Relaxed surfaces of MgMo9Al18Zn7Ge (P1)

Miller indices refer to the conventional cell with roughly a = 20.4 Å, b = 5.3 Å, c = 4.9 Å, alpha = 90.0°, beta = 94.7°, gamma = 82.5°. A slab's termination, or an adsorbate's site, needn't be the most stable one. Unless it was free, the lattice is the bulk crystal's, which may come from another functional.

A (302) slab (90 Al, 5 Ge, 5 Mg, 45 Mo and 35 Zn atoms), relaxed in r2SCAN with the first 36 atoms held:
180
Lattice="5.3479 0 0 -0.0618 44.2347 0 0 0 23.6757" pbc="T T F"
Zn 2.728 1.455 11.839
Zn 2.658 6.36 11.839
Zn 2.655 11.244 11.839
Al 1.324 13.725 11.826
Al 3.983 13.725 11.826
Mo -0.022 16.176 11.79
Zn 2.652 16.198 11.811
Al 1.304 18.632 11.809
Al 3.991 18.636 11.802
Mg 2.625 21.104 11.839
Mo 5.299 21.135 11.834
Mo 5.27 25.986 11.844
Zn 2.588 26.11 11.836
Mo 5.299 30.931 11.848
Al 1.283 33.361 11.846
Al 3.964 33.362 11.845
Al 2.623 35.845 11.83
Mo 5.296 35.844 11.825
Al 1.281 38.326 11.805
Al 3.963 38.326 11.806
Mo -0.052 40.754 11.782
Zn 2.621 40.769 11.822
Al 1.289 43.217 11.821
Al 3.935 43.221 11.824
Mo 0.034 1.473 11.894
Al 1.318 3.919 11.853
Al 3.992 3.926 11.861
Mo 5.333 6.358 11.861
Al 1.319 8.805 11.851
Al 3.994 8.807 11.853
Mo 5.329 11.289 11.87
Al 1.286 23.595 11.855
Ge 3.961 23.575 11.855
Al 1.281 28.494 11.855
Al 3.963 28.485 11.856
Zn 2.625 30.926 11.86
Mg 2.628 23.117 6.907
Zn 2.705 3.409 7.118
Zn 2.616 42.731 7.133
Zn 2.655 8.289 7.199
Zn 2.653 13.19 7.166
Zn 2.65 18.117 7.155
Zn 2.572 28.046 7.188
Zn 2.617 32.853 7.183
Al 2.619 37.83 7.176
Al 1.303 1.011 7.297
Al 4.053 0.997 7.307
Al 1.272 15.731 7.309
Al 4.029 15.728 7.309
Al 1.249 20.616 7.317
Al 4.036 20.622 7.308
Ge 4.066 25.589 7.34
Al 1.233 40.332 7.28
Al 4.004 40.33 7.282
Al 1.275 5.905 7.352
Al 4.041 5.899 7.357
Al 1.27 10.802 7.357
Al 4.038 10.802 7.358
Al 1.291 25.625 7.351
Al 1.22 30.48 7.352
Al 3.999 30.465 7.361
Al 1.226 35.345 7.352
Al 4.009 35.347 7.351
Mo -0.057 42.787 7.422
Mo 5.329 8.387 7.516
Mo 5.327 13.31 7.512
Mo 5.322 18.207 7.469
Mo 5.304 23.191 7.495
Mo 5.279 28.023 7.524
Mo 5.289 32.956 7.504
Mo 5.293 37.875 7.464
Mo 0.026 3.469 7.557
Al 1.313 17.232 9.539
Al 3.985 17.232 9.539
Mo 2.651 19.643 9.521
Al 1.31 22.148 9.523
Al 3.993 22.139 9.529
Mo 2.62 39.319 9.54
Al 1.284 41.794 9.522
Al 3.949 41.789 9.526
Mo 2.657 0.046 9.588
Mg 5.332 0.028 9.614
Ge 1.318 2.484 9.596
Al 3.976 2.506 9.577
Mo 2.631 4.884 9.593
Zn 5.294 5.027 9.619
Al 1.315 7.394 9.59
Al 3.986 7.403 9.586
Mo 2.654 9.828 9.589
Zn 5.328 9.853 9.645
Al 1.319 12.284 9.576
Al 3.987 12.284 9.576
Mo 2.652 14.745 9.575
Al 5.326 14.757 9.596
Zn -0.023 19.699 9.603
Zn 0.023 24.631 9.603
Mo 2.681 24.593 9.624
Al 3.958 27.047 9.592
Al 1.281 27.068 9.608
Mo 2.614 29.491 9.601
Zn 5.288 29.513 9.633
Al 1.279 31.951 9.585
Al 3.956 31.951 9.585
Mo 2.619 34.42 9.607
Zn 5.293 34.402 9.623
Al 1.275 36.88 9.557
Al 3.965 36.88 9.557
Zn -0.054 39.362 9.574
Zn -0.023 17.608 14.039
Mo 2.62 37.279 14.049
Zn 5.295 37.285 14.036
Ge 1.318 0.419 14.12
Al 3.981 0.434 14.14
Mo 2.635 2.858 14.098
Zn 5.3 2.941 14.057
Al 1.324 5.335 14.119
Al 3.994 5.343 14.122
Mo 2.659 7.794 14.104
Zn 5.333 7.779 14.072
Al 1.322 10.219 14.117
Al 3.992 10.219 14.118
Mo 2.654 12.699 14.074
Al 5.329 12.697 14.058
Al 1.32 15.172 14.08
Al 3.985 15.169 14.076
Mo 2.651 17.626 14.074
Al 1.315 20.055 14.116
Al 4 20.065 14.112
Zn 0.033 22.478 14.08
Mo 2.69 22.592 14.133
Al 1.288 25.006 14.125
Al 3.968 25.004 14.109
Zn 5.294 27.443 14.056
Mo 2.62 27.46 14.11
Al 1.281 29.9 14.118
Al 3.956 29.899 14.116
Zn 5.295 32.333 14.073
Mo 2.621 32.385 14.114
Al 1.275 34.815 14.098
Al 3.967 34.814 14.097
Al 1.285 39.731 14.08
Al 3.947 39.724 14.083
Mo 2.599 42.233 14.088
Mg 5.27 42.178 14.054
Mo 5.327 14.126 16.137
Mo 5.339 4.334 16.202
Mo 5.332 9.241 16.197
Mo -0.02 19.107 16.162
Mo 5.266 23.955 16.169
Mo 5.288 28.901 16.187
Mo 5.294 33.82 16.185
Mo 5.293 38.749 16.152
Mo -0.031 43.709 16.213
Al 1.291 1.91 16.343
Al 1.277 6.821 16.336
Al 4.045 6.824 16.338
Al 1.277 11.718 16.346
Al 4.034 11.716 16.347
Al 1.261 16.613 16.322
Al 4.046 16.619 16.307
Al 1.214 26.503 16.342
Al 3.997 26.483 16.347
Al 1.229 36.35 16.312
Al 4.011 36.348 16.311
Al 4.053 1.933 16.351
Ge 4.075 21.549 16.364
Al 1.295 21.607 16.36
Al 1.231 31.366 16.36
Al 4.005 31.368 16.358
Al 1.238 41.228 16.36
Al 3.991 41.229 16.354
Zn 2.663 4.427 16.507
Zn 2.657 9.333 16.511
Zn 2.654 14.243 16.488
Zn 2.576 24.164 16.48
Zn 2.617 28.99 16.51
Al 2.62 33.872 16.482
Zn 2.618 38.837 16.483
Zn 2.651 43.726 16.604
Mg 2.637 19.128 16.75

A (-221) slab (90 Al, 5 Ge, 5 Mg, 45 Mo and 35 Zn atoms), relaxed in r2SCAN with the first 36 atoms held:
180
Lattice="11.2027 0 0 5.2679 21.1271 0 0 0 23.685" pbc="T T F"
Mo 3.827 2.095 11.831
Al 6.626 2.065 11.846
Mg 9.413 2.073 11.847
Ge 10.925 4.44 11.847
Al 5.331 4.456 11.838
Mo 12.425 6.737 11.845
Al 4.042 6.8 11.847
Zn 6.87 6.832 11.779
Al 9.648 6.79 11.848
Al 2.762 9.138 11.847
Al 8.885 18.507 11.842
Al 14.49 18.51 11.849
Al 1.039 2.068 11.871
Zn 2.57 4.448 11.906
Mo 8.124 4.486 11.897
Mo 5.556 9.129 11.865
Al 8.362 9.133 11.858
Zn 11.175 9.119 11.857
Zn 4.272 11.47 11.869
Al 7.079 11.463 11.867
Mo 9.886 11.468 11.862
Al 12.68 11.465 11.868
Al 5.798 13.794 11.879
Zn 8.602 13.79 11.874
Al 11.395 13.792 11.873
Mo 14.195 13.842 11.863
Al 10.137 16.148 11.855
Al 4.543 16.152 11.868
Mo 7.342 16.151 11.86
Al 12.94 16.154 11.861
Zn 6.078 18.502 11.852
Mo 11.687 18.474 11.855
Al 7.598 20.831 11.862
Al 13.187 20.828 11.855
Mo 16.016 20.82 11.855
Zn 10.388 20.853 11.86
Mg 6.856 0.701 6.916
Zn 4.219 5.401 7.123
Zn 11.216 3.018 7.171
Zn 8.539 7.688 7.202
Zn 12.846 10.051 7.23
Zn 5.99 12.381 7.207
Al 10.39 14.758 7.213
Zn 14.656 17.068 7.214
Zn 7.77 19.414 7.197
Al 4.014 0.719 7.305
Al 9.711 0.653 7.299
Al 2.801 3.019 7.303
Ge 8.332 3.129 7.32
Al 11.421 7.702 7.348
Al 13.224 14.729 7.344
Al 6.336 17.079 7.35
Al 10.638 19.385 7.339
Mo 1.268 0.693 7.448
Al 1.437 5.43 7.351
Al 7.092 5.363 7.394
Al 5.764 7.778 7.371
Al 4.539 10.041 7.388
Al 10.095 10.108 7.376
Al 8.858 12.353 7.391
Al 3.229 12.467 7.384
Al 7.54 14.801 7.367
Al 11.901 17.143 7.353
Al 5.002 19.487 7.357
Mo 9.878 5.37 7.528
Mo 3.022 7.748 7.522
Mo 7.349 10.085 7.519
Mo 11.662 12.476 7.516
Mo 9.154 17.071 7.505
Mo 13.469 19.44 7.486
Mo 5.569 3.124 7.571
Mo 4.827 14.784 7.561
Mo 8.142 1.402 9.536
Al 10.966 1.377 9.549
Mg 2.566 1.389 9.621
Al 5.396 1.368 9.558
Ge 4.062 3.747 9.599
Mo 1.25 3.793 9.65
Al 9.671 3.751 9.56
Al 2.783 6.104 9.585
Mo 5.554 6.056 9.599
Al 8.397 6.112 9.599
Zn 11.221 6.142 9.576
Zn 4.317 8.441 9.642
Mo 9.892 8.431 9.605
Al 12.709 8.448 9.595
Al 7.105 8.453 9.586
Mo 3.022 10.78 9.604
Al 5.832 10.783 9.605
Zn 8.627 10.79 9.649
Al 11.426 10.791 9.604
Al 4.548 13.118 9.613
Mo 7.344 13.145 9.61
Al 10.156 13.118 9.616
Zn 12.962 13.124 9.645
Al 8.9 15.468 9.601
Mo 11.679 15.464 9.632
Al 14.481 15.471 9.592
Mo 4.822 17.801 9.603
Al 7.636 17.824 9.582
Zn 10.433 17.826 9.624
Al 13.227 17.835 9.582
Mo 9.148 20.131 9.588
Al 6.333 20.154 9.573
Al 11.949 20.164 9.553
Zn 14.741 20.183 9.619
Zn 6.944 3.767 9.673
Al 6.088 15.477 9.651
Zn 2.499 7.485 14.017
Zn 0.776 0.415 14.084
Al 3.567 0.39 14.123
Mo 6.414 0.387 14.111
Al 9.199 0.384 14.133
Mg 5.064 2.757 14.075
Mo 10.724 2.799 14.137
Ge 6.584 5.12 14.129
Zn 9.407 5.114 14.126
Al 12.193 5.135 14.149
Mo 3.795 5.176 14.142
Mo 8.089 7.429 14.096
Al 5.301 7.469 14.11
Al 10.887 7.476 14.101
Al 4.018 9.805 14.116
Zn 6.82 9.795 14.077
Al 9.609 9.808 14.117
Mo 12.424 9.816 14.11
Al 8.337 12.141 14.129
Al 13.935 12.145 14.123
Mo 5.551 12.153 14.118
Zn 11.123 12.153 14.081
Zn 4.25 14.477 14.091
Al 7.047 14.478 14.138
Mo 9.857 14.512 14.116
Al 12.659 14.475 14.139
Al 5.781 16.833 14.122
Al 8.589 16.835 14.069
Al 11.4 16.834 14.128
Mo 14.205 16.833 14.091
Mo 7.337 19.166 14.11
Al 10.138 19.188 14.11
Zn 12.92 19.174 14.081
Al 15.729 19.184 14.107
Al 2.271 2.766 14.171
Al 7.911 2.751 14.164
Mo 2.101 1.08 16.215
Mo 6.4 3.51 16.212
Mo 10.679 5.876 16.198
Mo 3.765 8.113 16.181
Mo 8.095 10.498 16.206
Mo 12.423 12.83 16.201
Mo 5.516 15.222 16.21
Mo 9.855 17.512 16.159
Mo 14.223 19.835 16.208
Al 12.239 8.149 16.292
Al 6.577 8.215 16.346
Al 5.347 10.469 16.338
Al 10.895 10.564 16.331
Al 4.022 12.892 16.344
Al 11.457 19.843 16.347
Al 5.824 19.951 16.328
Al 4.889 1.15 16.355
Al 10.504 1.059 16.374
Al 3.659 3.461 16.431
Al 9.174 3.533 16.399
Al 7.938 5.798 16.379
Ge 2.256 5.906 16.396
Al 9.665 12.825 16.354
Al 13.976 15.144 16.376
Al 8.341 15.231 16.371
Al 7.136 17.503 16.357
Al 12.654 17.572 16.381
Zn 7.753 1.15 16.503
Zn 9.455 8.215 16.506
Zn 13.797 10.529 16.495
Zn 6.901 12.896 16.511
Zn 11.23 15.221 16.521
Al 15.489 17.542 16.506
Zn 8.707 19.916 16.503
Zn 5.197 5.872 16.605
Mg 12.035 3.489 16.781

A (42-1) slab (90 Al, 5 Ge, 5 Mg, 45 Mo and 35 Zn atoms), relaxed in r2SCAN with the first 36 atoms held:
180
Lattice="11.1988 0 0 -5.2963 21.1458 0 0 0 23.6572" pbc="T T F"
Mo 2.239 1.805 11.813
Al 5.056 1.815 11.818
Zn 7.865 1.838 11.818
Al 10.656 1.818 11.833
Al 0.738 4.19 11.838
Mg 3.547 4.199 11.845
Al 6.35 4.178 11.815
Mo 9.131 4.221 11.829
Zn -0.742 6.537 11.777
Al 2.028 6.583 11.833
Mo 4.886 6.585 11.802
Ge 7.634 6.567 11.842
Al 3.316 8.928 11.836
Al 8.911 8.917 11.837
Zn 6.054 8.978 11.828
Zn 1.788 11.244 11.835
Al -1.001 11.26 11.837
Al 4.59 11.268 11.839
Mo 7.406 11.254 11.841
Zn -2.513 13.597 11.844
Al 0.281 13.59 11.842
Mo 3.075 13.595 11.838
Al 5.882 13.592 11.841
Al 1.563 15.92 11.844
Zn 4.356 15.918 11.845
Mo -1.234 15.971 11.834
Al -2.786 18.281 11.836
Al 0.019 18.283 11.829
Al 2.821 18.277 11.823
Mo 5.615 18.28 11.828
Zn -4.321 20.632 11.816
Al -1.531 20.639 11.812
Mo 1.27 20.604 11.82
Al 4.072 20.637 11.806
Mo 0.509 8.879 11.88
Al 7.16 15.922 11.851
Mg 6.143 2.801 6.888
Zn 1.893 5.121 7.08
Zn 10.494 0.399 7.174
Zn 8.693 7.575 7.186
Zn 4.413 9.797 7.21
Zn 0.11 12.175 7.201
Zn 6.964 14.5 7.179
Al 2.569 16.879 7.183
Zn -1.697 19.186 7.179
Al 7.608 0.351 7.312
Al 2.041 0.465 7.319
Al 3.273 2.73 7.284
Al 8.968 2.82 7.298
Ge -1.012 5.097 7.317
Al 4.622 5.239 7.307
Al 0.284 7.521 7.317
Al 5.876 7.481 7.343
Al 7.175 9.905 7.349
Al -0.265 16.847 7.313
Al 5.418 16.922 7.336
Al -4.574 19.201 7.315
Al 1.053 19.256 7.318
Mo 0.506 2.836 7.435
Al 1.528 9.802 7.36
Al -2.784 12.159 7.367
Al 2.859 12.223 7.356
Al 4.099 14.471 7.362
Al -1.472 14.585 7.358
Mo 4.787 0.409 7.453
Mo 7.457 5.208 7.485
Mo -1.264 9.875 7.503
Mo 5.603 12.205 7.5
Mo 1.297 14.595 7.49
Mo -3.069 16.903 7.531
Mo 3.804 19.195 7.471
Mo 3.04 7.486 7.56
Al 0.718 1.136 9.541
Al 6.306 1.153 9.521
Al 2.017 3.486 9.525
Mo 4.822 3.526 9.519
Al 7.581 3.494 9.525
Al 5.323 19.949 9.547
Al -0.266 19.96 9.549
Mo 9.106 1.112 9.55
Zn 3.517 1.159 9.583
Mg -0.8 3.509 9.618
Mo 0.557 5.891 9.559
Ge 3.3 5.867 9.574
Zn 6.114 5.855 9.565
Al 8.894 5.882 9.568
Al -1.021 8.241 9.571
Al 4.575 8.227 9.579
Mo 7.384 8.196 9.636
Zn 1.7 8.289 9.619
Zn -2.559 10.565 9.622
Al 0.243 10.586 9.58
Mo 3.068 10.558 9.587
Al 5.857 10.575 9.581
Mo -1.265 12.904 9.582
Al 1.534 12.917 9.58
Zn 4.331 12.917 9.626
Al 7.126 12.907 9.581
Al -2.79 15.242 9.585
Zn -0.002 15.248 9.617
Al 2.803 15.244 9.588
Mo 5.614 15.27 9.583
Al -4.329 17.601 9.62
Al -1.521 17.595 9.561
Mo 1.281 17.588 9.602
Al 4.058 17.593 9.569
Mo -3.066 19.925 9.568
Zn 2.524 19.951 9.59
Zn 5.334 0.163 14.045
Zn 1.009 2.53 14.042
Zn 3.637 7.208 14.017
Zn -0.782 9.641 14.045
Al 4.367 18.968 14.035
Al 2.525 0.173 14.07
Al 8.115 0.177 14.073
Mo 10.914 0.155 14.074
Al 3.794 2.502 14.105
Mo 6.568 2.506 14.073
Al 9.404 2.513 14.089
Al -0.496 4.887 14.138
Mo 2.241 4.931 14.139
Al 5.08 4.872 14.12
Mg 7.895 4.889 14.071
Ge 0.775 7.239 14.144
Al 6.373 7.266 14.119
Mo 9.213 7.279 14.051
Al 2.056 9.599 14.085
Mo 4.845 9.575 14.112
Al 7.663 9.608 14.106
Al -2.26 11.945 14.1
Mo 0.537 11.945 14.09
Al 3.345 11.943 14.098
Zn 6.143 11.921 14.059
Al -0.971 14.277 14.096
Zn 1.834 14.284 14.056
Al 4.622 14.269 14.104
Mo 7.407 14.283 14.093
Zn -2.492 16.608 14.061
Al 0.301 16.609 14.108
Mo 3.101 16.644 14.087
Al 5.91 16.609 14.109
Al -4.023 18.965 14.089
Mo -1.246 18.967 14.057
Al 1.558 18.968 14.094
Mo 2.342 7.967 16.13
Mo 3.102 19.648 16.124
Mo 4.03 0.825 16.172
Mo -0.309 3.201 16.172
Mo 6.551 5.624 16.205
Mo -2.024 10.289 16.192
Mo 4.861 12.624 16.183
Mo 0.534 14.974 16.174
Mo -3.76 17.356 16.18
Al 6.796 0.832 16.311
Al 1.224 0.936 16.293
Al 2.472 3.171 16.328
Al 8.092 3.264 16.343
Al 3.812 5.644 16.333
Al 0.724 10.284 16.311
Al 7.591 12.59 16.315
Al 2.043 12.71 16.319
Al -2.262 15.025 16.315
Al 3.292 14.956 16.327
Al -1.018 17.281 16.345
Al 4.615 17.364 16.34
Al 5.819 19.638 16.323
Al 0.305 19.707 16.346
Al 9.312 5.565 16.393
Ge 5.043 7.884 16.355
Al -0.504 8.034 16.368
Al 6.354 10.296 16.35
Zn 9.543 0.912 16.462
Zn 5.236 3.259 16.486
Zn 7.907 7.978 16.506
Zn 3.445 10.393 16.465
Zn -0.83 12.678 16.493
Zn 6.055 15.028 16.483
Zn 1.729 17.361 16.492
Al -2.531 19.677 16.47
Mg 0.966 5.61 16.825
